Relaxed crystal structures

HfAl2 (P6/mmm), relaxed in r2SCAN:
{"group": "P6/mmm", "cell": {"a": 4.407, "c": 3.107}, "sites": [["Hf", "1a", 0, 0, 0], ["Al", "2d", "1/3", "2/3", 0.5]]}

HfV2 (P6/mmm), relaxed in PBE:
{"group": "P6/mmm", "cell": {"a": 4.239, "c": 3.251}, "sites": [["Hf", "1a", 0, 0, 0], ["V", "2d", "1/3", "2/3", 0.5]]}

WRe2 (P6/mmm), relaxed in PBE:
{"group": "P6/mmm", "cell": {"a": 4.465, "c": 2.716}, "sites": [["W", "1a", 0, 0, 0], ["Re", "2d", "1/3", "2/3", 0.5]]}

TiAl2 (P6/mmm), relaxed in r2SCAN:
{"group": "P6/mmm", "cell": {"a": 4.348, "c": 2.914}, "sites": [["Ti", "1a", 0, 0, 0], ["Al", "2d", "1/3", "2/3", 0.5]]}

TaAl2 (P6/mmm), relaxed in r2SCAN:
{"group": "P6/mmm", "cell": {"a": 4.477, "c": 2.772}, "sites": [["Ta", "1a", 0, 0, 0], ["Al", "2d", "1/3", "2/3", 0.5]]}

ThNi2 (P6/mmm), no spin, relaxed in r2SCAN:
{"group": "P6/mmm", "cell": {"a": 4.075, "c": 3.78}, "sites": [["Th", "1a", 0, 0, 0], ["Ni", "2d", "1/3", "2/3", 0.5]]}

WBe2 (P6/mmm), relaxed in PBE:
{"group": "P6/mmm", "cell": {"a": 3.377, "c": 3.117}, "sites": [["W", "1a", 0, 0, 0], ["Be", "2d", "1/3", "2/3", 0.5]]}
